Relaxed structures: R-3m PdCoO2(01-12) on Fm-3m LaMg3(110)

9 cells of PdCoO2(01-12) on 4 of LaMg3(110), with [6-2-4-1] along [1-10]; the film is strained by +2.1% and −0.6% in the plane and −0.4% along its normal. The learned potential PET-MAD placed the film on the substrate, for up to three pairs of terminations. DFT then relaxed up to 6 Å on each side of the interface, with the rest of the substrate held and the rest of the film rigid, and the same atoms of each slab alone.

The interface (45 Co, 20 La, 60 Mg, 90 O and 45 Pd atoms), relaxed in r2SCAN+rVV10:
260
Lattice="10.5636 0 0 0 14.9391 0 0 0 35.84" pbc="T T F"
Mg 2.632 1.953 6.543
Mg 7.914 1.953 6.543
Mg 2.633 5.513 6.54
Mg 7.915 5.513 6.54
Mg 2.632 9.422 6.543
Mg 7.914 9.422 6.543
Mg 2.633 12.982 6.54
Mg 7.915 12.982 6.54
La 5.273 7.466 6.696
La 10.555 7.466 6.696
La 5.273 14.936 6.696
La 10.555 14.936 6.696
Mg 5.276 3.732 6.878
Mg 10.558 3.732 6.878
Mg 5.276 11.202 6.878
Mg 10.558 11.202 6.878
La 2.639 3.737 9.226
La 7.921 3.737 9.226
Mg 2.639 7.466 9.24
Mg 7.921 7.466 9.24
La 2.639 11.207 9.226
La 7.921 11.207 9.226
Mg 2.639 14.936 9.24
Mg 7.921 14.936 9.24
Mg 5.28 1.846 9.313
Mg 10.562 1.846 9.313
Mg -0.001 5.622 9.313
Mg 5.281 5.622 9.313
Mg 5.28 9.316 9.313
Mg 10.562 9.316 9.313
Mg -0.001 13.092 9.313
Mg 5.281 13.092 9.313
La 0 0 11.888
La 5.282 0 11.888
Mg 2.641 1.867 11.888
Mg 7.923 1.867 11.888
Mg 0 3.735 11.888
Mg 5.282 3.735 11.888
Mg 2.641 5.602 11.888
Mg 7.923 5.602 11.888
La 0 7.47 11.888
La 5.282 7.47 11.888
Mg 2.641 9.337 11.888
Mg 7.923 9.337 11.888
Mg 0 11.204 11.888
Mg 5.282 11.204 11.888
Mg 2.641 13.072 11.888
Mg 7.923 13.072 11.888
Mg 5.307 1.943 14.394
Mg 5.265 5.551 14.447
Mg 2.705 0.031 14.517
Mg 7.98 0.032 14.498
La 2.644 3.707 14.547
Mg 2.591 7.469 14.457
Mg 5.34 9.411 14.52
La 2.598 11.167 14.483
Mg 5.252 13.064 14.502
Mg 10.535 1.818 14.601
La 7.914 3.768 14.554
Mg 0.021 5.645 14.568
Mg 7.886 7.432 14.569
Mg 10.488 9.229 14.6
La 7.984 11.333 14.555
Mg 0.077 13.208 14.582
Mg 10.552 11.242 17.007
La 5.537 0.193 17.101
La 4.895 7.367 17.133
Mg 7.796 9.412 17.143
Mg 2.888 12.971 17.109
Mg 5.335 3.684 17.205
Mg 5.405 11.427 17.209
Mg 0.011 3.713 17.271
La 0.359 0.019 17.441
Mg 8.203 1.999 17.398
Mg 8.118 13.182 17.393
Mg 2.548 5.137 17.493
Mg 7.784 5.484 17.525
La 0.032 7.38 17.472
Mg 2.881 2.042 17.596
Mg 2.68 9.836 17.559
O 9.06 3.357 18.644
O 0.839 5.014 18.615
O 6.71 1.623 18.699
O 3.243 6.604 18.716
O 1.942 13.259 18.772
O 10.183 11.496 18.9
O 4.327 14.85 18.931
O 5.571 8.265 19.021
O 7.838 9.858 19.004
Co 7.221 3.409 19.338
Co 9.599 5.091 19.328
Co 2.52 0.036 19.375
Pd 7.82 0.024 19.405
Co 4.886 1.716 19.381
Co 1.429 6.717 19.363
Co 3.718 8.354 19.436
Co 0.131 13.226 19.395
Pd 10.138 1.798 19.478
Pd 1.911 3.429 19.523
Pd 4.36 5.036 19.462
Pd 0.76 9.965 19.501
Co 6.041 9.974 19.485
Co 8.39 11.555 19.468
Pd 3.099 11.665 19.486
Pd 5.457 13.26 19.501
Pd 6.671 6.701 19.588
Pd 8.964 8.335 19.586
O 0.681 0.104 19.937
O 3.071 1.785 19.957
O 5.449 3.423 19.96
O 7.809 5.094 19.958
O 10.178 6.758 19.987
O 1.927 8.398 19.993
O 4.222 10.07 20.027
O 6.584 11.698 20.008
O 8.906 13.337 19.952
O 5.201 1.263 21.303
O 7.556 2.925 21.266
O 9.911 4.582 21.305
O 8.704 11.228 21.336
O 0.494 12.885 21.329
O 2.827 14.542 21.304
O 1.694 6.227 21.368
O 4.021 7.894 21.371
O 6.354 9.568 21.367
Co 3.373 1.348 21.804
Pd 8.635 1.366 21.834
Co 5.734 3.007 21.801
Co 8.087 4.665 21.802
Co 10.434 6.322 21.828
Co 2.201 7.984 21.835
Co 4.53 9.654 21.845
Co 6.879 11.317 21.84
Co 9.23 12.977 21.816
Co 1.014 14.63 21.81
Pd 6.299 14.649 21.839
Pd 0.426 3.034 21.878
Pd 2.791 4.686 21.883
Pd 5.121 6.338 21.885
Pd 7.461 8.005 21.897
Pd 9.819 9.668 21.866
Pd 1.597 11.336 21.868
Pd 3.935 12.999 21.864
O 1.545 1.445 22.341
O 3.908 3.097 22.338
O 6.254 4.756 22.337
O 8.594 6.421 22.344
O 7.408 13.069 22.346
O 9.751 14.727 22.341
O 0.373 8.085 22.351
O 2.71 9.748 22.352
O 5.055 11.415 22.355
O 3.65 0.958 23.638
O 6.001 2.619 23.639
O 8.347 4.277 23.639
O 9.518 12.58 23.642
O 1.301 14.241 23.635
O 0.128 5.937 23.651
O 2.476 7.599 23.658
O 4.823 9.26 23.66
O 7.172 10.921 23.656
Co 1.827 1.05 24.165
Pd 7.107 1.048 24.164
Co 4.174 2.71 24.165
Pd 9.454 2.708 24.164
Pd 1.238 4.368 24.164
Co 6.521 4.37 24.165
Pd 3.586 6.027 24.164
Co 8.869 6.03 24.165
Co 0.653 7.69 24.165
Pd 5.933 7.687 24.164
Co 3 9.349 24.165
Pd 8.281 9.347 24.164
Pd 0.065 11.007 24.164
Co 5.348 11.009 24.165
Pd 2.412 12.667 24.164
Co 7.695 12.669 24.165
Pd 4.76 14.327 24.164
Co 10.043 14.329 24.165
O 0.003 1.137 24.683
O 2.351 2.797 24.683
O 4.698 4.457 24.683
O 7.046 6.117 24.683
O 9.393 7.777 24.683
O 1.177 9.437 24.683
O 3.525 11.097 24.683
O 5.872 12.757 24.683
O 8.22 14.417 24.683
O 2.108 0.654 25.985
O 4.455 2.314 25.985
O 6.803 3.974 25.985
O 9.15 5.634 25.985
O 0.934 7.294 25.985
O 3.281 8.954 25.985
O 5.629 10.614 25.985
O 7.976 12.274 25.985
O 10.324 13.933 25.985
Co 0.286 0.739 26.514
Pd 5.566 0.742 26.483
Co 2.633 2.399 26.514
Pd 7.914 2.402 26.483
Co 4.981 4.059 26.514
Pd 10.261 4.062 26.483
Pd 2.045 5.722 26.483
Co 7.328 5.718 26.514
Pd 4.392 7.382 26.483
Co 9.676 7.378 26.514
Co 1.46 9.038 26.514
Pd 6.74 9.042 26.483
Co 3.807 10.698 26.514
Pd 9.087 10.702 26.483
Pd 0.871 12.362 26.483
Co 6.155 12.358 26.514
Pd 3.219 14.022 26.483
Co 8.502 14.018 26.514
O 9.027 0.827 27.008
O 0.811 2.487 27.008
O 3.158 4.147 27.008
O 5.505 5.806 27.008
O 7.853 7.466 27.008
O 10.2 9.126 27.008
O 1.984 10.786 27.008
O 4.332 12.446 27.008
O 6.679 14.106 27.008
O 0.549 0.371 28.37
O 2.897 2.031 28.37
O 5.244 3.691 28.37
O 7.592 5.351 28.37
O 9.939 7.011 28.37
O 1.723 8.67 28.37
O 4.071 10.33 28.37
O 6.418 11.99 28.37
O 8.765 13.65 28.37
Pd 4.04 0.411 28.772
Co 9.242 0.525 28.808
Pd 6.387 2.071 28.772
Co 1.026 2.185 28.808
Pd 8.735 3.731 28.772
Co 3.373 3.845 28.808
Pd 0.519 5.391 28.772
Co 5.721 5.505 28.808
Pd 2.866 7.051 28.772
Co 8.068 7.164 28.808
Pd 5.214 8.711 28.772
Co 10.415 8.824 28.808
Pd 7.561 10.371 28.772
Co 2.199 10.484 28.808
Pd 9.909 12.031 28.772
Co 4.547 12.144 28.808
Pd 1.692 13.691 28.772
Co 6.894 13.804 28.808
O 7.471 0.536 29.337
O 9.819 2.196 29.337
O 1.603 3.856 29.337
O 3.95 5.516 29.337
O 6.298 7.175 29.337
O 8.645 8.835 29.337
O 0.429 10.495 29.337
O 2.776 12.155 29.337
O 5.124 13.815 29.337

The strained slab of R-3m PdCoO2(01-12) alone (45 Co, 90 O and 45 Pd atoms), relaxed in r2SCAN+rVV10:
180
Lattice="10.5636 0 0 0 14.9391 0 0 0 24" pbc="T T F"
O 6.747 1.635 6.84
O 9.095 3.295 6.84
O 0.879 4.955 6.84
O 3.226 6.615 6.84
O 5.574 8.274 6.84
O 7.921 9.934 6.84
O 10.269 11.594 6.84
O 2.052 13.254 6.84
O 4.4 14.914 6.84
Pd 7.833 0.1 7.4
Co 4.973 1.654 7.364
Pd 10.18 1.76 7.401
Co 7.321 3.314 7.364
Pd 1.964 3.419 7.401
Co 9.668 4.974 7.364
Pd 4.311 5.079 7.401
Co 1.452 6.634 7.364
Pd 6.659 6.739 7.401
Co 3.8 8.293 7.364
Pd 9.006 8.399 7.401
Co 6.147 9.953 7.364
Pd 0.79 10.059 7.401
Co 8.495 11.613 7.364
Pd 3.138 11.719 7.401
Co 0.278 13.273 7.364
Pd 5.485 13.379 7.401
Co 2.626 14.933 7.364
O 0.757 0.146 7.82
O 3.105 1.806 7.82
O 5.452 3.466 7.82
O 7.8 5.126 7.82
O 10.148 6.786 7.82
O 1.931 8.446 7.82
O 4.279 10.106 7.82
O 6.626 11.765 7.82
O 8.974 13.426 7.82
O 5.194 1.342 9.163
O 7.541 3.002 9.163
O 9.888 4.662 9.164
O 1.672 6.322 9.164
O 4.02 7.982 9.164
O 6.367 9.642 9.164
O 8.715 11.301 9.164
O 0.498 12.961 9.164
O 2.846 14.621 9.164
Co 3.368 1.433 9.656
Pd 8.65 1.433 9.683
Pd 0.434 3.092 9.683
Co 5.716 3.093 9.656
Pd 2.782 4.752 9.683
Co 8.063 4.753 9.656
Pd 5.129 6.412 9.683
Co 10.411 6.413 9.656
Co 2.195 8.073 9.656
Pd 7.476 8.072 9.683
Co 4.542 9.733 9.656
Pd 9.824 9.732 9.683
Pd 1.608 11.392 9.683
Co 6.889 11.393 9.656
Pd 3.955 13.052 9.683
Co 9.237 13.053 9.656
Co 1.021 14.713 9.656
Pd 6.303 14.712 9.683
O 1.545 1.522 10.183
O 3.892 3.183 10.183
O 6.239 4.842 10.183
O 8.587 6.502 10.183
O 0.371 8.162 10.183
O 2.719 9.822 10.183
O 5.066 11.482 10.183
O 7.413 13.142 10.183
O 9.761 14.802 10.183
O 3.649 1.036 11.488
O 5.996 2.695 11.488
O 8.344 4.355 11.488
O 0.128 6.015 11.488
O 2.475 7.675 11.488
O 4.823 9.335 11.488
O 7.17 10.995 11.488
O 9.518 12.655 11.488
O 1.302 14.315 11.488
Co 1.826 1.125 12.004
Pd 7.106 1.123 12.003
Co 4.173 2.785 12.004
Pd 9.454 2.783 12.003
Pd 1.238 4.443 12.003
Co 6.521 4.445 12.004
Pd 3.585 6.103 12.003
Co 8.868 6.105 12.004
Co 0.652 7.765 12.004
Pd 5.933 7.763 12.003
Co 3 9.425 12.004
Pd 8.28 9.422 12.003
Pd 0.064 11.082 12.003
Co 5.347 11.084 12.004
Pd 2.412 12.742 12.003
Co 7.695 12.744 12.004
Pd 4.759 14.402 12.003
Co 10.042 14.404 12.004
O 0.003 1.212 12.522
O 2.35 2.872 12.522
O 4.698 4.532 12.522
O 7.045 6.192 12.522
O 9.393 7.852 12.522
O 1.177 9.512 12.522
O 3.524 11.172 12.522
O 5.872 12.832 12.522
O 8.219 14.492 12.522
O 2.107 0.729 13.824
O 4.455 2.389 13.824
O 6.802 4.049 13.824
O 9.15 5.709 13.824
O 0.933 7.369 13.824
O 3.281 9.029 13.824
O 5.628 10.689 13.824
O 7.976 12.349 13.824
O 10.323 14.008 13.824
Pd 5.566 0.818 14.322
Pd 7.913 2.477 14.322
Pd 10.261 4.137 14.322
Pd 2.045 5.797 14.322
Pd 4.392 7.457 14.322
Pd 6.739 9.117 14.322
Pd 9.087 10.777 14.322
Pd 0.871 12.437 14.322
Pd 3.218 14.097 14.322
Co 0.285 0.814 14.353
Co 2.633 2.474 14.353
Co 4.98 4.134 14.353
Co 7.328 5.794 14.353
Co 9.675 7.454 14.353
Co 1.459 9.114 14.353
Co 3.807 10.773 14.353
Co 6.154 12.433 14.353
Co 8.502 14.093 14.353
O 9.026 0.902 14.847
O 0.81 2.562 14.847
O 3.158 4.222 14.847
O 5.505 5.882 14.847
O 7.853 7.542 14.847
O 10.2 9.201 14.847
O 1.984 10.861 14.847
O 4.331 12.521 14.847
O 6.679 14.181 14.847
O 0.549 0.446 16.209
O 2.896 2.106 16.209
O 5.244 3.766 16.209
O 7.591 5.426 16.209
O 9.939 7.086 16.209
O 1.722 8.746 16.209
O 4.07 10.405 16.209
O 6.417 12.065 16.209
O 8.765 13.725 16.209
Pd 4.039 0.486 16.611
Co 9.241 0.6 16.647
Pd 6.387 2.146 16.611
Co 1.025 2.26 16.647
Pd 8.734 3.806 16.611
Co 3.373 3.92 16.647
Pd 0.518 5.466 16.611
Co 5.72 5.58 16.647
Pd 2.866 7.126 16.611
Co 8.068 7.24 16.647
Pd 5.213 8.786 16.611
Co 10.415 8.899 16.647
Pd 7.561 10.446 16.611
Co 2.199 10.559 16.647
Pd 9.908 12.106 16.611
Co 4.546 12.219 16.647
Pd 1.692 13.766 16.611
Co 6.894 13.879 16.647
O 7.471 0.611 17.176
O 9.818 2.271 17.176
O 1.602 3.931 17.176
O 3.95 5.591 17.176
O 6.297 7.25 17.176
O 8.645 8.91 17.176
O 0.429 10.57 17.176
O 2.776 12.23 17.176
O 5.123 13.89 17.176
